Relaxed crystal structures

KMo2SbO8 (P-1), relaxed in r2SCAN:
{"group": "P-1", "cell": {"a": 4.986, "b": 7.675, "c": 10.359, "alpha": 91.65, "beta": 100.3, "gamma": 106.77}, "sites": [["K", "2i", 0.0691, 0.4635, 0.1929], ["Mo", "2i", 0.147, 0.256, 0.5729], ["Mo", "2i", 0.2893, 0.1367, 0.9641], ["Sb", "2i", 0.4367, 0.0216, 0.3013], ["O", "2i", 0.0066, 0.3044, 0.4188], ["O", "2i", 0.122, 0.0195, 0.1134], ["O", "2i", 0.1333, 0.7958, 0.3254], ["O", "2i", 0.2314, 0.3447, 0.9754], ["O", "2i", 0.3057, 0.075, 0.5412], ["O", "2i", 0.3706, 0.835, 0.9366], ["O", "2i", 0.387, 0.1317, 0.7972], ["O", "2i", 0.3986, 0.4518, 0.6476]]}

PbMoO4 (I41/a), relaxed in r2SCAN:
{"group": "I4_1/a", "origin": 2, "cell": {"a": 5.455, "c": 12.067}, "sites": [["Pb", "4b", 0, 0.25, 0.625], ["Mo", "4a", 0, 0.25, 0.125], ["O", "16f", 0.2335, 0.1115, 0.0437]]}

TlBiMo2O8 (Pccm), relaxed in r2SCAN:
{"group": "Pccm", "cell": {"a": 9.124, "b": 5.099, "c": 8.104}, "sites": [["Bi", "2e", 0, 0, 0.25], ["Tl", "2f", 0.5, 0, 0.25], ["Mo", "4q", 0.208, 0.5174, 0], ["O", "4q", 0.066, 0.2601, 0], ["O", "4q", 0.3729, 0.3548, 0], ["O", "8r", 0.2046, 0.7333, 0.1732]]}

RbBiMo2O8 (Pccm), relaxed in r2SCAN:
{"group": "Pccm", "cell": {"a": 9.19, "b": 5.1, "c": 8.173}, "sites": [["Bi", "2e", 0, 0, 0.25], ["Rb", "2f", 0.5, 0, 0.25], ["Mo", "4q", 0.2051, 0.5196, 0], ["O", "4q", 0.0655, 0.2601, 0], ["O", "4q", 0.3695, 0.3601, 0], ["O", "8r", 0.2021, 0.734, 0.1723]]}

CsMo2SbO8 (Pccm), relaxed in r2SCAN:
{"group": "Pccm", "cell": {"a": 9.546, "b": 5.058, "c": 8.131}, "sites": [["Sb", "2e", 0, 0, 0.25], ["Cs", "2f", 0.5, 0, 0.25], ["Mo", "4q", 0.193, 0.5273, 0], ["O", "4q", 0.0648, 0.2559, 0], ["O", "4q", 0.3573, 0.3881, 0], ["O", "8r", 0.1862, 0.7411, 0.1747]]}

CsMo2SbO8 (Pcc2), relaxed in r2SCAN:
{"group": "Pcc2", "cell": {"a": 5.129, "b": 9.337, "c": 8.671}, "sites": [["Cs", "2a", 0, 0, 0], ["Mo", "4e", 0.4728, 0.3043, 0.258], ["Sb", "2b", 0, 0.5, 0.0735], ["O", "4e", 0.1921, 0.2966, 0.1315], ["O", "4e", 0.2634, 0.4424, 0.7379], ["O", "4e", 0.3535, 0.3134, 0.4457], ["O", "4e", 0.3738, 0.1416, 0.7462]]}

Pb2MoO5 (C2/m), relaxed in PBEsol:
{"group": "C2/m", "cell": {"a": 14.154, "b": 5.79, "c": 7.317, "beta": 112.88}, "sites": [["Pb", "4i", 0.1365, 0, 0.1105], ["Pb", "4i", 0.5112, 0, 0.2551], ["Mo", "4i", 0.1699, 0, 0.6595], ["O", "4i", 0.0907, 0, 0.4004], ["O", "4i", 0.3007, 0, 0.694], ["O", "8j", 0.1461, 0.2436, 0.7804], ["O", "4g", 0, 0.2531, 0]]}

Hg2MoO4 (P2/c), relaxed in r2SCAN:
{"group": "P2/c", "cell": {"a": 6.309, "b": 4.963, "c": 8.65, "beta": 91.24}, "sites": [["Hg", "4g", 0.1965, 0.0486, 0.9849], ["Mo", "2f", 0.5, 0.5391, 0.25], ["O", "4g", 0.7255, 0.3393, 0.2576], ["O", "4g", 0.5043, 0.7596, 0.0822]]}

TlBiMo2O8 (I222), relaxed in r2SCAN:
{"group": "I222", "cell": {"a": 19.124, "b": 5.152, "c": 8.172}, "sites": [["Bi", "2a", 0, 0, 0], ["Bi", "2c", 0, 0, 0.5], ["Tl", "4e", 0.2255, 0, 0], ["Mo", "8k", 0.1002, 0.5226, 0.7523], ["O", "8k", 0.0359, 0.2575, 0.7499], ["O", "8k", 0.1835, 0.3934, 0.7568], ["O", "8k", 0.0948, 0.7346, 0.9248], ["O", "8k", 0.0952, 0.7293, 0.5798]]}

KBiMo2O8 (I222), relaxed in r2SCAN:
{"group": "I222", "cell": {"a": 18.619, "b": 5.153, "c": 8.144}, "sites": [["Bi", "2a", 0, 0, 0], ["Bi", "2c", 0, 0, 0.5], ["K", "4e", 0.2253, 0, 0], ["Mo", "8k", 0.1026, 0.5222, 0.7525], ["O", "8k", 0.036, 0.2584, 0.75], ["O", "8k", 0.1874, 0.3892, 0.7565], ["O", "8k", 0.0979, 0.7352, 0.9252], ["O", "8k", 0.0982, 0.7295, 0.5793]]}

TlBiMo2O8 (Ima2), relaxed in r2SCAN:
{"group": "Ima2", "cell": {"a": 8.223, "b": 5.139, "c": 19.179}, "sites": [["Bi", "4a", 0, 0, 0], ["Tl", "4a", 0, 0, 0.2273], ["Mo", "4b", 0.25, 0.4779, 0.1022], ["Mo", "4b", 0.25, 0.5237, 0.9025], ["O", "4b", 0.25, 0.7396, 0.0376], ["O", "4b", 0.25, 0.2542, 0.9657], ["O", "4b", 0.25, 0.6141, 0.1844], ["O", "4b", 0.25, 0.3991, 0.8188], ["O", "8c", 0.0786, 0.2663, 0.0975], ["O", "8c", 0.0778, 0.7303, 0.9084]]}
